Relaxed structures: Fm-3m ScAs(100) on Fm-3m TaN(100)

8 cells of ScAs(100) on 13 of TaN(100), with [010] along [015]; the film is strained by +2.3% and +2.3% in the plane and −0.8% along its normal. The learned potential PET-MAD placed the film on the substrate, for up to three pairs of terminations. DFT then relaxed up to 6 Å on each side of the interface, with the rest of the substrate held and the rest of the film rigid, and the same atoms of each slab alone.

The strained slab of Fm-3m ScAs(100) alone (40 As and 40 Sc atoms), relaxed in r2SCAN+rVV10:
80
Lattice="-9.3095 -6.2063 0 6.2063 -9.3095 0 0 0 24" pbc="T T F"
As -1.781 -12.48 6.517
As 2.874 -9.377 6.517
As -1.005 -8.601 6.517
As -4.883 -7.826 6.517
As 3.65 -5.498 6.517
As -0.229 -4.723 6.516
As -4.108 -3.947 6.517
As 0.547 -0.844 6.516
Sc 0.543 -10.923 6.69
Sc -3.337 -10.15 6.689
Sc 5.195 -7.821 6.689
Sc 1.316 -7.045 6.69
Sc -2.562 -6.27 6.689
Sc -6.442 -5.493 6.69
Sc 2.096 -3.166 6.69
Sc -1.785 -2.392 6.689
Sc -1.784 -12.479 9.276
As 0.544 -10.929 9.307
As -3.335 -10.153 9.307
Sc 2.873 -9.377 9.276
Sc -1.005 -8.602 9.277
Sc -4.884 -7.826 9.276
As 5.199 -7.826 9.307
As 1.32 -7.049 9.307
As -2.559 -6.275 9.306
As -6.438 -5.499 9.307
Sc 3.647 -5.499 9.278
Sc -0.233 -4.722 9.276
Sc -4.111 -3.949 9.277
As 2.096 -3.171 9.307
As -1.783 -2.396 9.306
Sc 0.547 -0.844 9.277
As -1.78 -12.482 12
Sc 0.547 -10.93 12
Sc -3.331 -10.154 12
As 2.875 -9.378 12
As -1.004 -8.603 12
As -4.883 -7.827 12
Sc 5.202 -7.827 12
Sc 1.323 -7.051 12
Sc -2.556 -6.275 12
Sc -6.435 -5.499 12
As 3.651 -5.499 12
As -0.228 -4.724 12
As -4.107 -3.948 12
Sc 2.099 -3.172 12
Sc -1.78 -2.396 12
As 0.547 -0.845 12
Sc -1.779 -12.479 14.721
As 0.545 -10.929 14.694
As -3.334 -10.153 14.694
Sc 2.876 -9.375 14.721
Sc -1.003 -8.6 14.721
Sc -4.882 -7.824 14.721
As 5.2 -7.826 14.694
As 1.321 -7.05 14.694
As -2.558 -6.274 14.694
As -6.437 -5.498 14.694
Sc 3.652 -5.497 14.721
Sc -0.227 -4.721 14.721
Sc -4.106 -3.945 14.721
As 2.097 -3.171 14.694
As -1.782 -2.395 14.694
Sc 0.548 -0.842 14.721
Sc 0.544 -10.924 17.312
Sc -3.335 -10.149 17.312
Sc 5.198 -7.821 17.312
Sc 1.319 -7.045 17.312
Sc -2.559 -6.27 17.312
Sc -6.438 -5.494 17.312
Sc 2.095 -3.167 17.312
Sc -1.784 -2.391 17.312
As -1.779 -12.48 17.484
As 2.875 -9.377 17.484
As -1.003 -8.601 17.484
As -4.883 -7.825 17.484
As 3.651 -5.498 17.484
As -0.228 -4.722 17.484
As -4.107 -3.946 17.484
As 0.548 -0.843 17.484
